Relaxed surfaces of SmSCl (Pmmn)

Miller indices refer to the conventional cell with roughly a = 4.2 Å, b = 5.4 Å, c = 8.1 Å. A slab's termination, or an adsorbate's site, needn't be the most stable one. Unless it was free, the lattice is the bulk crystal's, which may come from another functional.

A (001) slab (2 Cl, 2 S and 2 Sm atoms), relaxed in PBEsol:
6
Lattice="4.119 0 0 0 5.3958 0 0 0 21.4223" pbc="T T F"
Cl 3.089 1.349 7.743
Sm 1.03 1.349 9.508
S 1.03 4.047 10.027
S 3.089 1.349 11.395
Sm 3.089 4.047 11.914
Cl 1.03 4.047 13.679

A (001) slab with CO added as an adsorbate (1 C, 4 Cl, 1 O, 4 S and 4 Sm atoms), relaxed in PBEsol with the first 6 atoms held:
14
Lattice="4.119 5.3958 0 -4.119 5.3958 0 0 0 21.4223" pbc="T T F"
Cl -1.03 1.349 6.493
Cl -1.03 6.745 6.493
Sm 1.03 1.349 8.258
Sm 1.03 6.745 8.258
S -3.089 4.047 8.777
S 1.03 4.047 8.777
S -1.03 6.738 10.109
S -1.03 1.35 10.154
Sm 3.089 4.055 10.606
Sm -1.029 4.072 10.745
Cl 1.122 3.64 12.413
Cl 0.937 9.042 12.414
C -1.025 5.622 12.875
O -1.023 6.286 13.793

A (001) slab with CO added as an adsorbate (1 C, 4 Cl, 1 O, 4 S and 4 Sm atoms), relaxed in PBEsol with the first 6 atoms held:
14
Lattice="4.119 5.3958 0 -4.119 5.3958 0 0 0 21.4223" pbc="T T F"
Cl -1.03 1.349 6.493
Cl -1.03 6.745 6.493
Sm 1.03 1.349 8.258
Sm 1.03 6.745 8.258
S -3.089 4.047 8.777
S 1.03 4.047 8.777
S -1.03 1.348 10.134
S -1.03 6.744 10.148
Sm -1.028 4.041 10.663
Sm 3.091 4.052 10.662
Cl -3.087 4.043 12.431
Cl 1.032 4.051 12.431
C -0.537 1.352 14.069
O -0.06 1.345 15.095

A (001) slab (4 Cl, 4 S and 4 Sm atoms), relaxed in PBEsol with the first 6 atoms held:
12
Lattice="4.119 5.3958 0 -4.119 5.3958 0 0 0 21.4223" pbc="T T F"
Cl -1.03 1.349 6.493
Cl -1.03 6.745 6.493
Sm 1.03 1.349 8.258
Sm 1.03 6.745 8.258
S -3.089 4.047 8.777
S 1.03 4.047 8.777
S -1.03 1.348 10.146
S -1.03 6.744 10.146
Sm -1.03 4.046 10.662
Sm 3.089 4.046 10.661
Cl 1.03 4.042 12.428
Cl 1.029 9.438 12.428

A (001) slab (4 Cl, 4 S and 4 Sm atoms), relaxed in HSE06+D4 with the first 6 atoms held:
12
Lattice="4.119 5.3958 0 -4.119 5.3958 0 0 0 21.4223" pbc="T T F"
Cl -1.03 1.349 6.493
Cl -1.03 6.745 6.493
Sm 1.03 1.349 8.258
Sm 1.03 6.745 8.258
S -3.089 4.047 8.777
S 1.03 4.047 8.777
S -1.03 1.349 10.201
S -1.03 6.745 10.201
Sm -1.03 4.047 10.74
Sm 3.089 4.047 10.74
Cl -3.089 4.047 12.549
Cl 1.03 4.047 12.549

A (001) slab with CO added as an adsorbate (1 C, 4 Cl, 1 O, 4 S and 4 Sm atoms), relaxed in HSE06+D4 with the first 6 atoms held:
14
Lattice="4.119 5.3958 0 -4.119 5.3958 0 0 0 21.4223" pbc="T T F"
Cl -1.03 1.349 6.493
Cl -1.03 6.745 6.493
Sm 1.03 1.349 8.258
Sm 1.03 6.745 8.258
S -3.089 4.047 8.777
S 1.03 4.047 8.777
S 3.089 6.735 10.153
S -1.03 6.752 10.215
Sm -1.03 4.05 10.676
Sm 3.089 4.075 10.833
Cl 0.936 3.61 12.527
Cl 1.123 9.008 12.527
C 3.088 5.711 13.075
O 3.087 6.37 13.988
